Relaxed crystal structures

KCr3S5 (P21/m), relaxed in r2SCAN:
{"group": "P2_1/m", "cell": {"a": 12.128, "b": 3.522, "c": 10.282, "beta": 127.61}, "sites": [["K", "2e", 0.8312, 0.25, 0.4959], ["Cr", "2e", 0.114, 0.25, 0.9667], ["Cr", "2e", 0.3672, 0.75, 0.9824], ["Cr", "2e", 0.3754, 0.75, 0.3295], ["S", "2e", 0.3621, 0.25, 0.1483], ["S", "2e", 0.1278, 0.75, 0.1373], ["S", "2e", 0.618, 0.75, 0.16], ["S", "2e", 0.8909, 0.25, 0.1998], ["S", "2e", 0.6208, 0.75, 0.5143]]}

KCr3S5 (C2/m), relaxed in r2SCAN:
{"group": "C2/m", "cell": {"a": 17.826, "b": 3.532, "c": 12.284, "beta": 114.45}, "sites": [["K", "4i", 0.2583, 0.5, 0.3324], ["Cr", "2a", 0, 0, 0], ["Cr", "2c", 0, 0, 0.5], ["Cr", "4i", 0.984, 0.5, 0.7401], ["Cr", "4i", 0.163, 0, 0.9168], ["S", "4i", 0.0755, 0.5, 0.9532], ["S", "4i", 0.0666, 0, 0.7128], ["S", "4i", 0.0901, 0, 0.2136], ["S", "4i", 0.0875, 0.5, 0.4755], ["S", "4i", 0.261, 0, 0.1162]]}

KCr3S5 (C2/m), relaxed in r2SCAN:
{"group": "C2/m", "cell": {"a": 16.273, "b": 3.525, "c": 12.246, "beta": 91.26}, "sites": [["K", "4i", 0.2405, 0, 0.3307], ["Cr", "2a", 0, 0, 0], ["Cr", "2c", 0, 0, 0.5], ["Cr", "4i", -0.0084, 0.5, 0.2573], ["Cr", "4i", 0.1682, 0, 0.0281], ["S", "4i", 0.0692, 0, 0.1718], ["S", "4i", 0.0871, 0.5, 0.9278], ["S", "4i", 0.0867, 0, 0.6641], ["S", "4i", 0.0789, 0.5, 0.4152], ["S", "4i", 0.2397, 0.5, 0.1154]]}

KCr3Se2S3 (C2/m), relaxed in r2SCAN:
{"group": "C2/m", "cell": {"a": 16.699, "b": 3.591, "c": 12.368, "beta": 95.16}, "sites": [["K", "4i", 0.2653, 0, 0.342], ["Cr", "2a", 0, 0, 0], ["Cr", "2c", 0, 0, 0.5], ["Cr", "4i", 1.0011, 0.5, 0.2519], ["Cr", "4i", 0.1631, 0, 0.0291], ["S", "4i", 0.0752, 0, 0.1729], ["S", "4i", 0.081, 0.5, 0.9305], ["S", "4i", 0.0733, 0, 0.6767], ["Se", "4i", 0.0907, 0.5, 0.4278], ["Se", "4i", 0.2465, 0.5, 0.1185]]}

KCr3SeS4 (C2/m), relaxed in r2SCAN:
{"group": "C2/m", "cell": {"a": 17.648, "b": 3.561, "c": 11.635, "beta": 100.25}, "sites": [["K", "4i", 0.2846, 0, 0.3448], ["Cr", "2a", 0, 0, 0], ["Cr", "2d", 0, 0.5, 0.5], ["Cr", "4i", 0.1611, 0.5, -0.0012], ["Cr", "4i", 0.0369, 0, 0.2602], ["S", "4i", 0.1244, 0, 0.1184], ["S", "4i", 0.9652, 0.5, 0.1255], ["S", "4i", 0.1004, 0.5, 0.3774], ["S", "4i", 0.9403, 0, 0.3764], ["Se", "4i", 0.2919, 0.5, 0.1197]]}

KCr3S5 (C2/m), relaxed in r2SCAN:
{"group": "C2/m", "cell": {"a": 17.413, "b": 3.525, "c": 11.607, "beta": 100.03}, "sites": [["K", "4i", 0.281, 0, 0.331], ["Cr", "2a", 0, 0, 0], ["Cr", "2d", 0, 0.5, 0.5], ["Cr", "4i", 0.1654, 0.5, 0.9977], ["Cr", "4i", 0.0365, 0, 0.2597], ["S", "4i", 0.1258, 0, 0.1177], ["S", "4i", 0.9634, 0.5, 0.1253], ["S", "4i", 0.1013, 0.5, 0.3767], ["S", "4i", 0.9387, 0, 0.3761], ["S", "4i", 0.2911, 0.5, 0.1122]]}

K2NiMn2S4 (C222), relaxed in r2SCAN:
{"group": "C222", "cell": {"a": 5.515, "b": 13.317, "c": 5.527}, "sites": [["K", "4k", 0.25, 0.25, 0.7485], ["Ni", "2a", 0, 0, 0], ["Mn", "2b", 0, 0.5, 0], ["Mn", "2d", 0, 0, 0.5], ["S", "8l", 0.2333, 0.1033, 0.2359]]}

K2CoMn2S4 (C222), relaxed in r2SCAN:
{"group": "C222", "cell": {"a": 5.631, "b": 13.174, "c": 5.523}, "sites": [["K", "4k", 0.25, 0.25, 0.7469], ["Co", "2a", 0, 0, 0], ["Mn", "2b", 0, 0.5, 0], ["Mn", "2d", 0, 0, 0.5], ["S", "8l", 0.2365, 0.1026, 0.2345]]}

KMnCr2S5 (C2/m), relaxed in r2SCAN:
{"group": "C2/m", "cell": {"a": 17.433, "b": 3.552, "c": 11.626, "beta": 101.54}, "sites": [["K", "4i", 0.2807, 0, 0.335], ["Cr", "2a", 0, 0, 0], ["Cr", "2d", 0, 0.5, 0.5], ["Mn", "4i", 0.1684, 0.5, 0.0015], ["Cr", "4i", 0.036, 0, 0.2613], ["S", "4i", 0.1252, 0, 0.1235], ["S", "4i", 0.9618, 0.5, 0.1217], ["S", "4i", 0.1007, 0.5, 0.3792], ["S", "4i", 0.9379, 0, 0.3751], ["S", "4i", 0.2923, 0.5, 0.1157]]}
